Relaxed structures from a DFT study of these cases:
- an O vacancy with added H near the interface of orthorhombic Hf0.5Zr0.5O2(100) on amorphous SiO2
- an O vacancy near the interface of orthorhombic Hf0.5Zr0.5O2(100) on amorphous SiO2

They can include metastable forms and reference structures, such as a clean host or a free molecule. Learned potentials proposed many of the starting structures, and made any amorphous part.

A periodic cell (HHf25O173Si37Zr25, charge +1), relaxed in r2SCAN:
261
Lattice="11.3069 0 0 0.0483 11.343 0 0 0 25.8547" pbc="T T T"
O 11.181 10.283 0.041
O 6.725 1.071 0.149
O 2.864 6.012 0.171
O 4.937 7.654 0.216
O 7.255 8.843 0.24
O 9.3 1.885 0.283
O 0.327 6.78 0.319
O 4.87 4.118 0.399
O 2.446 10.922 0.379
Zr 2.423 1.853 0.944
Zr 9.105 4.125 0.935
Hf 1.081 4.97 0.922
Hf 3.549 9.284 1.022
Zr 11.284 8.612 1.183
Hf 5.914 2.781 1.349
Zr 4.64 5.843 1.286
Zr 6.827 10.697 1.26
Hf 10.461 0.619 1.436
Hf 8.224 7.409 1.389
O 8.794 10.744 1.737
O 4.251 1.605 1.778
O 10.908 3.698 1.828
O 6.59 6.207 1.851
O 1.853 8.461 1.877
O 7.686 3.334 2.425
O 2.027 3.431 2.431
O 5.311 10.108 2.399
O 0.931 1.106 2.475
O 8.892 5.621 2.583
O 4.158 7.938 2.647
O 9.902 7.938 2.555
O 6.491 1.035 2.734
O 3.216 5.61 2.675
O 11.033 10.246 2.696
O 0.701 6.142 2.943
O 5.287 4.038 3.003
O 7.476 8.691 2.958
O 9.784 1.628 3.117
O 3.003 10.749 3.065
Zr 4.597 0.528 3.612
Zr 0.261 2.869 3.612
Zr 7.056 5.131 3.639
Zr 2.414 7.355 3.607
Zr 9.262 9.71 3.716
Hf 5.64 8.616 3.947
Hf 7.947 1.827 4.01
Hf 3.424 4.101 4.011
Hf 10.303 6.317 4.007
Hf 1.247 10.903 3.993
O 3.486 2.006 4.465
O 10.322 4.25 4.519
O 5.819 6.553 4.467
O 1.233 8.812 4.506
O 8.083 11.114 4.521
O 5.059 10.358 5.036
O 0.499 1.31 5.068
O 7.296 3.572 5.057
O 2.755 5.845 5.132
O 9.568 8.11 5.055
O 1.67 3.588 5.223
O 8.465 5.844 5.228
O 6.172 1.313 5.32
O 3.937 8.112 5.258
O 10.709 10.405 5.3
O 4.677 4.279 5.716
O 0.176 6.542 5.725
O 6.957 8.827 5.674
O 2.449 11.102 5.75
O 9.159 2.024 5.78
Zr 2.307 1.828 6.275
Zr 9.105 4.098 6.289
Zr 4.585 6.38 6.269
Zr 0.067 8.651 6.282
Zr 6.855 10.902 6.273
Hf 10.365 0.648 6.637
Hf 5.852 2.901 6.634
Hf 1.383 5.178 6.641
Hf 8.123 7.445 6.587
Hf 3.639 9.7 6.61
O 6.434 6.241 7.116
O 1.926 8.558 7.129
O 4.133 1.749 7.181
O 10.963 4.01 7.171
O 8.682 10.851 7.166
O 9.89 7.962 7.644
O 0.832 1.172 7.68
O 7.613 3.451 7.709
O 3.165 5.69 7.713
O 5.39 10.267 7.67
O 6.512 1.19 7.944
O 2.037 3.429 7.903
O 8.778 5.695 7.867
O 4.29 8.012 7.863
O 11.019 10.256 7.893
O 7.506 8.579 8.324
O 5.256 3.968 8.427
O 0.763 6.274 8.364
O 3.032 10.83 8.414
O 9.77 1.803 8.466
Zr 4.732 0.653 8.945
Zr 0.238 2.944 8.897
Zr 6.93 5.248 8.923
Zr 2.522 7.475 8.886
Zr 9.175 9.765 8.923
Hf 10.214 6.435 9.17
Hf 1.186 10.882 9.208
Hf 7.89 1.941 9.27
Hf 3.439 4.121 9.333
Hf 5.693 8.75 9.294
O 5.695 6.649 9.689
O 1.209 8.809 9.651
O 10.293 4.328 9.866
O 8.154 11.293 9.854
O 3.531 1.999 9.987
O 9.638 8.165 10.223
O 0.521 1.283 10.279
O 2.732 5.875 10.275
O 5.152 10.514 10.283
O 7.378 3.718 10.441
O 8.414 6.046 10.439
O 3.905 8.267 10.549
O 10.698 10.388 10.483
O 6.187 1.531 10.614
O 1.633 3.577 10.575
H 10.062 2.497 10.778
O 7.062 9.016 10.922
O 4.692 4.355 11.034
O 11.316 6.545 11.044
O 9.244 2.202 11.205
O 2.201 10.896 11.155
Zr 0.194 8.621 11.449
Zr 2.255 1.613 11.511
Zr 4.445 6.475 11.47
Zr 9.012 4.444 11.578
Zr 6.785 11.035 11.645
Hf 10.232 0.399 11.875
Hf 1.228 5.231 11.876
Hf 8.251 7.668 11.856
Hf 5.91 3.099 12.099
O 6.401 6.474 12.162
O 1.888 8.286 12.3
Hf 3.391 9.614 12.374
O 10.857 3.945 12.495
O 8.549 11.206 12.516
O 3.013 5.797 12.847
O 9.911 8.384 12.869
O 3.503 0.858 12.951
O 6.125 1.314 13.116
O 8.804 5.93 13.061
O 5.272 10.396 13.115
O 1.868 3.175 13.2
O 7.458 3.921 13.215
O 4.613 7.811 13.196
O 11.106 10.509 13.193
Si 0.209 2.629 13.252
O 4.474 3.361 13.522
O 7.306 8.378 13.544
Si 6.114 7.333 13.58
Si 4.869 0.511 13.794
O 0.788 5.865 13.761
Si 10.406 9.342 14.111
Si 7.807 5.244 14.189
O 2.743 9.841 14.239
Si 2.267 6.087 14.336
Si 3.106 3.435 14.355
O 6.48 6.113 14.63
O 11.088 2.532 14.781
O 0.352 8.653 14.836
O 2.825 4.803 15.155
O 2.571 7.389 15.216
Si 1.917 8.879 15.23
O 9.253 9.628 15.198
O 4.831 0.688 15.41
O 2.861 2.271 15.451
O 8.666 5.001 15.519
O 0.38 0.216 16.013
Si 11.076 1.7 16.165
Si 4.118 1.823 16.368
O 5.037 3.17 16.531
O 9.528 7.346 16.461
O 9.513 1.537 16.553
Si 9.24 8.933 16.685
O 1.818 9.484 16.745
Si 9.421 5.762 16.756
O 10.812 4.981 17.025
Si 0.592 10.444 17.2
O 0.547 2.599 17.262
O 7.493 3.046 17.275
O 7.811 9.138 17.462
O 10.496 9.633 17.454
Si 6.047 3.573 17.738
Si 8.693 2.129 17.813
O 3.694 1.375 17.869
Si 11.087 3.768 18.087
O 6.127 5.146 18.143
O 8.667 5.562 18.153
O 0.922 11.285 18.541
O 8.061 0.904 18.643
O 9.734 3.05 18.659
Si 7.082 8.902 18.925
O 5.577 2.733 19.036
Si 7.352 5.794 19.029
O 5.464 9.04 19.183
Si 4.27 1.831 19.339
O 0.654 4.29 19.315
O 7.322 7.366 19.326
O 1.233 6.875 19.677
O 7.782 9.954 19.935
Si 8.44 0.061 19.966
Si 0.312 10.928 19.998
O 4.732 0.521 20.139
O 0.519 9.348 20.129
O 10.066 11.253 20.051
O 3.3 2.645 20.371
O 7.476 5.034 20.442
Si 1.138 5.403 20.353
O 3.065 8.694 20.369
Si 1.534 8.2 20.568
Si 4.668 8.767 20.594
O 2.613 5.08 20.898
O 0.965 0.431 21.16
O 7.991 0.913 21.239
O 5.07 4.367 21.181
O 5.171 7.417 21.341
Si 3.563 3.897 21.404
Si 4.686 0.139 21.717
Si 6.567 4.6 21.703
O 0.172 5.481 21.659
O 5.021 9.905 21.698
O 1.11 7.885 22.105
O 7.177 3.238 22.293
O 3.261 0.433 22.362
Si 7.236 1.641 22.43
Si 1.69 0.651 22.567
O 5.763 0.996 22.564
O 6.483 5.753 22.841
Si 0.454 6.579 22.825
Si 5.45 7.003 22.885
O 3.376 3.663 23.007
O 1.388 2.129 23.158
O 4.074 6.665 23.652
O 10.4 6.765 23.674
O 6.161 8.207 23.734
O 1.238 10.918 23.684
O 8.103 1.384 23.781
O 1.598 6.159 23.878
Si 2.511 2.853 24.117
Si 2.809 6.925 24.657
O 3.312 1.741 24.963
O 2.64 8.46 25.151
Si 5.877 8.676 25.233
Si 7.927 1.903 25.274
Si 10.183 6.449 25.261
Si 1.138 11.107 25.267
O 1.871 3.59 25.474
O 10.675 4.795 25.512
O 7.434 3.407 25.633
O 5.201 10.102 25.617
O 0.593 1.234 25.794
O 8.634 5.907 25.814
O 9.678 7.998 25.848

A periodic cell (HHf25O173Si37Zr25, net moment 1 μB), relaxed in r2SCAN:
261
Lattice="11.3069 0 0 0.0483 11.343 0 0 0 25.8547" pbc="T T T"
O 9.682 7.981 0.004
O 11.185 10.266 0.047
O 6.731 1.052 0.147
O 2.873 6.001 0.154
O 4.941 7.645 0.23
O 9.302 1.855 0.261
O 0.341 6.774 0.314
O 7.259 8.838 0.258
O 4.881 4.11 0.397
O 2.445 10.915 0.389
Zr 9.105 4.108 0.938
Hf 1.09 4.965 0.945
Zr 2.418 1.838 0.961
Hf 3.55 9.287 1.061
Zr 11.284 8.596 1.199
Zr 4.637 5.83 1.296
Zr 6.825 10.69 1.284
Hf 10.455 0.604 1.446
Hf 5.911 2.765 1.351
Hf 8.223 7.391 1.399
O 4.249 1.589 1.787
O 10.909 3.674 1.824
O 8.791 10.733 1.75
O 6.589 6.19 1.852
O 1.853 8.439 1.881
O 7.681 3.313 2.423
O 2.019 3.407 2.437
O 5.306 10.085 2.415
O 0.926 1.086 2.484
O 8.889 5.601 2.579
O 9.898 7.922 2.564
O 6.482 1.016 2.746
O 3.192 5.582 2.659
O 4.152 7.913 2.662
O 11.027 10.23 2.703
O 0.688 6.122 2.937
O 5.279 4.026 2.998
O 7.473 8.672 2.97
O 9.775 1.613 3.117
O 2.997 10.724 3.059
Zr 4.589 0.509 3.634
Zr 0.25 2.85 3.624
Zr 7.051 5.112 3.648
Zr 2.412 7.33 3.625
Zr 9.259 9.693 3.738
Hf 7.941 1.806 4.031
Hf 3.418 4.077 4.018
Hf 10.293 6.298 4.019
Hf 5.638 8.593 3.97
Hf 1.242 10.884 4.007
O 3.472 1.985 4.466
O 10.31 4.231 4.515
O 5.808 6.528 4.463
O 1.227 8.791 4.505
O 8.079 11.095 4.545
O 5.048 10.338 5.049
O 0.488 1.289 5.077
O 7.285 3.552 5.063
O 2.744 5.812 5.126
O 9.559 8.089 5.066
O 1.658 3.562 5.218
O 8.455 5.829 5.221
O 6.166 1.292 5.337
O 3.931 8.084 5.268
O 10.699 10.382 5.307
O 4.674 4.249 5.714
O 0.165 6.516 5.724
O 6.949 8.81 5.684
O 9.151 2.001 5.779
O 2.442 11.08 5.75
Zr 2.277 1.814 6.301
Zr 9.097 4.081 6.304
Zr 4.565 6.347 6.285
Zr 0.068 8.629 6.297
Zr 6.836 10.889 6.31
Hf 8.116 7.427 6.6
Hf 3.622 9.675 6.631
Hf 10.353 0.628 6.663
Hf 5.849 2.88 6.664
Hf 1.358 5.136 6.66
O 6.418 6.234 7.108
O 1.92 8.522 7.13
O 4.126 1.724 7.173
O 10.939 3.968 7.169
O 8.664 10.826 7.22
O 0.819 1.139 7.694
O 7.612 3.433 7.729
O 3.141 5.656 7.703
O 9.881 7.96 7.661
O 5.376 10.232 7.678
O 8.767 5.694 7.844
O 1.994 3.396 7.896
O 4.269 7.976 7.877
O 11.038 10.222 7.883
O 6.513 1.145 7.984
O 7.498 8.56 8.341
O 9.736 1.735 8.447
O 5.226 3.949 8.421
O 0.745 6.257 8.354
O 3.025 10.803 8.405
Zr 4.687 0.67 8.949
Zr 6.926 5.235 8.926
Zr 2.505 7.422 8.907
Zr 9.221 9.721 8.924
Zr 0.173 2.894 8.964
Hf 10.205 6.392 9.196
Hf 3.403 4.065 9.346
Hf 5.681 8.696 9.296
Hf 1.198 10.861 9.252
Hf 7.903 1.96 9.352
O 5.674 6.617 9.694
O 1.228 8.778 9.668
O 10.235 4.337 9.79
O 3.454 1.986 9.949
O 8.298 11.291 10.098
O 9.604 8.123 10.239
O 0.463 1.226 10.295
O 2.727 5.83 10.282
O 5.113 10.473 10.271
O 7.268 3.729 10.416
O 8.385 5.997 10.421
O 10.705 10.325 10.428
O 1.539 3.564 10.512
O 6.118 1.477 10.589
O 3.884 8.226 10.583
O 7.024 8.991 10.935
O 11.326 6.499 11.047
O 9.061 2.218 11.142
O 4.632 4.299 11.071
O 2.237 10.892 11.177
Zr 0.157 8.593 11.445
Zr 9.028 4.31 11.519
Zr 4.429 6.428 11.494
Hf 10.017 0.488 11.645
Zr 2.174 1.672 11.6
Zr 6.634 11.008 11.584
Hf 8.24 7.598 11.854
Hf 1.229 5.147 11.952
Hf 5.917 3.1 12.138
O 6.387 6.429 12.173
O 1.826 8.314 12.363
Hf 3.342 9.582 12.368
O 10.845 3.895 12.468
O 8.411 11.105 12.719
O 2.967 5.899 12.861
O 9.893 8.353 12.877
O 3.512 0.97 12.978
O 2.131 3.335 13.018
O 8.816 5.883 13.017
O 6.13 1.278 13.104
Si 11.165 2.406 13.141
O 5.216 10.406 13.112
O 10.967 10.569 13.05
O 7.488 3.876 13.234
O 4.621 7.786 13.229
O 7.303 8.344 13.544
O 4.663 3.47 13.646
Si 6.116 7.292 13.594
H 8.363 11.009 13.681
Si 4.842 0.532 13.8
O 0.753 5.86 13.809
Si 10.389 9.413 14.034
Si 7.848 5.214 14.167
Si 3.179 3.522 14.287
O 2.75 9.888 14.261
Si 2.231 6.131 14.365
O 6.528 6.083 14.64
O 0.072 2.593 14.721
O 0.323 8.794 14.828
O 2.879 4.87 15.144
O 9.215 9.706 15.13
Si 1.891 8.951 15.244
O 2.494 7.443 15.251
O 4.843 0.711 15.421
O 2.918 2.357 15.4
O 8.728 5.003 15.501
O 0.4 0.281 16.001
Si 11.201 1.809 16.104
Si 4.134 1.884 16.343
O 9.608 1.736 16.44
O 9.513 7.398 16.406
O 5.101 3.187 16.552
Si 9.206 8.984 16.615
Si 9.453 5.809 16.721
O 1.771 9.54 16.772
O 10.867 5.077 17.03
O 0.648 2.691 17.234
Si 0.54 10.512 17.189
O 7.547 3.059 17.333
O 7.77 9.171 17.391
O 10.432 9.707 17.408
O 3.678 1.447 17.849
Si 8.816 2.192 17.773
Si 6.091 3.572 17.769
Si 11.177 3.846 18.06
O 8.692 5.607 18.12
O 6.156 5.146 18.175
O 0.741 0.04 18.535
O 8.31 0.885 18.566
O 9.834 3.114 18.641
Si 7.081 8.936 18.873
Si 7.389 5.829 19.016
O 5.609 2.714 19.056
O 5.468 9.056 19.167
Si 4.262 1.856 19.326
O 0.748 4.343 19.298
O 7.348 7.408 19.285
O 1.332 6.906 19.686
O 7.78 10.004 19.864
Si 8.49 0.082 19.952
O 0.604 9.374 20.041
Si 0.321 10.946 20.02
O 4.664 0.515 20.11
O 10.077 11.183 20.268
O 3.329 2.68 20.386
O 7.52 5.101 20.447
Si 1.205 5.438 20.362
O 3.114 8.743 20.446
Si 1.581 8.238 20.576
Si 4.722 8.802 20.609
O 2.66 5.107 20.953
O 7.937 0.989 21.146
O 1.042 0.432 21.151
O 5.118 4.381 21.201
O 5.226 7.449 21.349
Si 3.609 3.914 21.435
O 0.198 5.525 21.637
Si 4.702 0.167 21.697
Si 6.616 4.646 21.706
O 5.127 9.95 21.685
O 1.07 7.946 22.093
O 7.251 3.294 22.294
O 3.294 0.391 22.403
Si 7.244 1.693 22.393
O 5.749 1.097 22.502
Si 1.725 0.644 22.583
Si 0.458 6.616 22.817
O 6.519 5.788 22.854
Si 5.476 7.03 22.897
O 3.42 3.661 23.034
O 1.431 2.129 23.159
O 4.093 6.682 23.646
O 10.406 6.759 23.676
O 1.236 10.92 23.69
O 8.084 1.376 23.751
O 1.619 6.201 23.848
O 6.17 8.233 23.753
Si 2.542 2.851 24.138
Si 2.827 6.939 24.658
O 3.331 1.733 24.982
O 2.659 8.468 25.159
Si 7.926 1.883 25.258
Si 10.192 6.437 25.267
Si 5.876 8.678 25.26
Si 1.137 11.096 25.277
O 1.882 3.584 25.485
O 10.686 4.788 25.521
O 7.44 3.388 25.624
O 5.2 10.101 25.644
O 0.593 1.223 25.8
O 8.64 5.892 25.814

A periodic cell (HHf25O173Si37Zr25, net moment 1 μB), relaxed in r2SCAN:
261
Lattice="11.3069 0 0 0.0483 11.343 0 0 0 25.8547" pbc="T T T"
O 11.181 10.262 0.04
O 6.726 1.048 0.142
O 2.861 6 0.149
O 4.934 7.648 0.228
O 7.255 8.837 0.249
O 9.301 1.851 0.254
O 0.335 6.771 0.297
O 4.88 4.11 0.381
O 2.441 10.915 0.378
Zr 9.102 4.102 0.926
Hf 1.083 4.964 0.939
Zr 2.414 1.836 0.953
Hf 3.547 9.291 1.057
Zr 11.281 8.591 1.187
Hf 5.907 2.764 1.337
Zr 4.634 5.827 1.285
Zr 6.826 10.687 1.277
Hf 10.455 0.601 1.438
Hf 8.22 7.389 1.388
O 8.792 10.731 1.738
O 4.246 1.59 1.774
O 10.906 3.671 1.814
O 6.585 6.19 1.841
O 1.85 8.439 1.87
O 7.678 3.311 2.406
O 2.018 3.406 2.427
O 5.304 10.084 2.405
O 0.927 1.083 2.471
O 3.191 5.582 2.65
O 8.887 5.599 2.567
O 9.896 7.92 2.55
O 6.48 1.015 2.736
O 4.148 7.915 2.656
O 11.026 10.229 2.698
O 0.686 6.121 2.918
O 5.277 4.027 2.982
O 7.472 8.676 2.956
O 2.997 10.723 3.046
O 9.776 1.613 3.104
Zr 4.589 0.509 3.624
Zr 0.252 2.846 3.615
Zr 7.051 5.112 3.635
Zr 2.409 7.33 3.615
Zr 9.258 9.691 3.728
Hf 7.941 1.806 4.016
Hf 3.419 4.077 4.006
Hf 10.293 6.297 4.004
Hf 5.636 8.598 3.96
Hf 1.243 10.882 3.999
O 5.811 6.532 4.449
O 3.48 1.987 4.456
O 10.314 4.233 4.499
O 1.231 8.791 4.495
O 8.085 11.097 4.529
O 7.287 3.551 5.043
O 9.563 8.088 5.047
O 5.051 10.343 5.04
O 0.491 1.287 5.06
O 2.748 5.815 5.113
O 1.663 3.562 5.208
O 8.457 5.828 5.206
O 6.173 1.292 5.325
O 3.933 8.091 5.262
O 10.712 10.376 5.311
O 4.678 4.253 5.699
O 0.176 6.521 5.704
O 6.953 8.817 5.665
O 2.45 11.083 5.739
O 9.157 2.002 5.76
Zr 2.287 1.813 6.295
Zr 9.101 4.077 6.286
Zr 4.573 6.353 6.266
Zr 0.074 8.625 6.291
Zr 6.847 10.89 6.3
Hf 5.842 2.876 6.65
Hf 1.366 5.139 6.643
Hf 8.12 7.436 6.579
Hf 3.629 9.688 6.628
Hf 10.354 0.629 6.655
O 6.42 6.248 7.093
O 1.926 8.535 7.123
O 4.128 1.726 7.172
O 10.945 3.992 7.151
O 8.676 10.819 7.191
O 9.888 7.952 7.629
O 0.825 1.138 7.67
O 7.607 3.441 7.705
O 3.151 5.663 7.689
O 5.384 10.24 7.671
O 8.76 5.693 7.821
O 2.001 3.403 7.887
O 4.282 7.986 7.866
O 11.028 10.234 7.925
O 6.509 1.156 7.971
O 0.76 6.274 8.335
O 7.51 8.573 8.318
O 9.746 1.764 8.412
O 5.233 3.964 8.406
O 3.029 10.81 8.415
Zr 0.181 2.89 8.945
Zr 6.921 5.247 8.908
Zr 2.533 7.422 8.881
Zr 9.213 9.734 8.935
Zr 4.715 0.657 8.975
Hf 10.205 6.375 9.14
Hf 7.9 1.979 9.319
Hf 3.418 4.07 9.331
Hf 5.695 8.724 9.287
Hf 1.201 10.871 9.269
O 5.677 6.632 9.682
O 1.261 8.781 9.662
O 10.235 4.338 9.759
O 3.495 2.006 9.948
O 8.323 11.322 9.979
O 9.635 8.104 10.194
O 0.52 1.248 10.256
O 2.74 5.839 10.271
O 5.153 10.476 10.276
O 7.27 3.755 10.403
O 8.393 6.013 10.401
O 1.558 3.574 10.501
O 10.744 10.314 10.549
O 6.169 1.482 10.615
O 3.891 8.237 10.583
O 7.066 8.993 10.896
O 11.326 6.452 11.02
O 9.069 2.252 11.088
O 4.644 4.31 11.064
O 2.276 10.918 11.194
Zr 0.192 8.481 11.38
Zr 9.038 4.34 11.491
Zr 4.452 6.434 11.479
Hf 9.892 0.509 11.645
Zr 2.204 1.698 11.581
Zr 6.729 11.005 11.675
Hf 8.25 7.627 11.82
Hf 1.27 5.13 11.94
Hf 5.942 3.105 12.127
O 6.409 6.447 12.155
Hf 3.368 9.587 12.347
O 10.858 3.909 12.445
O 1.828 8.329 12.372
O 8.468 11.046 12.593
O 2.986 5.925 12.848
O 9.904 8.533 12.802
O 3.528 1.037 12.989
O 2.157 3.371 13.008
O 8.855 5.933 13.013
O 6.149 1.306 13.133
Si 11.157 2.415 13.101
O 5.195 10.433 13.125
O 7.524 3.913 13.205
O 4.642 7.804 13.221
O 10.948 10.764 13.37
O 7.322 8.367 13.506
O 4.693 3.509 13.646
Si 6.14 7.311 13.576
Si 4.851 0.566 13.807
O 0.765 5.876 13.786
H 0.361 11.136 13.905
Si 10.282 9.4 14.114
Si 7.882 5.242 14.151
O 2.662 9.936 14.228
Si 3.208 3.551 14.279
Si 2.241 6.151 14.345
O 6.563 6.112 14.627
O 0.045 2.563 14.695
O 0.277 8.795 14.823
O 2.896 4.902 15.133
O 2.488 7.471 15.227
Si 1.858 8.961 15.223
O 9.132 9.613 15.207
O 4.827 0.726 15.43
O 2.924 2.395 15.398
O 8.739 5.008 15.5
O 0.374 0.267 15.974
Si 11.175 1.808 16.092
Si 4.127 1.902 16.348
O 9.593 1.726 16.445
O 9.542 7.362 16.49
O 5.102 3.195 16.576
Si 9.19 8.935 16.692
Si 9.449 5.769 16.756
O 1.746 9.544 16.755
O 10.857 5.03 17.057
O 0.645 2.664 17.221
Si 0.519 10.509 17.192
O 7.548 3.046 17.37
O 10.42 9.703 17.434
O 7.762 9.116 17.466
O 3.658 1.455 17.85
Si 8.808 2.158 17.79
Si 6.09 3.558 17.8
Si 11.177 3.799 18.079
O 8.68 5.56 18.149
O 6.15 5.128 18.225
O 0.713 0.062 18.52
O 8.309 0.838 18.565
O 9.843 3.058 18.666
Si 7.072 8.893 18.94
O 5.606 2.682 19.074
Si 7.392 5.795 19.065
O 5.457 9.001 19.191
Si 4.248 1.838 19.331
O 0.756 4.291 19.312
O 7.365 7.371 19.363
O 1.292 6.872 19.67
O 7.749 9.988 19.918
Si 8.482 0.056 19.965
O 0.627 9.369 19.985
Si 0.315 10.937 20.007
O 4.635 0.484 20.104
O 10.068 11.134 20.274
O 3.323 2.669 20.392
Si 1.199 5.409 20.361
O 3.097 8.679 20.445
O 7.535 5.051 20.486
Si 1.554 8.208 20.552
Si 4.699 8.754 20.625
O 2.666 5.107 20.938
O 1.036 0.418 21.14
O 7.953 1.002 21.141
O 5.118 4.366 21.208
Si 3.605 3.909 21.434
O 5.219 7.41 21.364
O 0.199 5.492 21.64
Si 4.683 0.137 21.692
Si 6.611 4.617 21.738
O 5.085 9.915 21.691
O 1.012 7.94 22.06
O 7.224 3.263 22.338
O 3.283 0.387 22.402
Si 7.24 1.661 22.401
O 5.753 1.046 22.49
Si 1.713 0.638 22.575
Si 0.438 6.605 22.805
O 6.514 5.763 22.88
Si 5.473 7.006 22.914
O 3.405 3.663 23.03
O 1.419 2.125 23.147
O 4.09 6.666 23.659
O 10.387 6.744 23.662
O 1.224 10.914 23.681
O 8.083 1.336 23.754
O 1.612 6.218 23.831
O 6.168 8.22 23.752
Si 2.528 2.846 24.13
Si 2.816 6.941 24.657
O 3.321 1.729 24.97
O 2.654 8.471 25.152
Si 7.925 1.871 25.252
Si 10.182 6.432 25.257
Si 5.871 8.676 25.256
Si 1.133 11.093 25.268
O 1.873 3.581 25.476
O 10.68 4.785 25.51
O 7.44 3.379 25.605
O 5.197 10.101 25.635
O 0.589 1.22 25.788
O 8.633 5.887 25.804
O 9.676 7.977 25.845
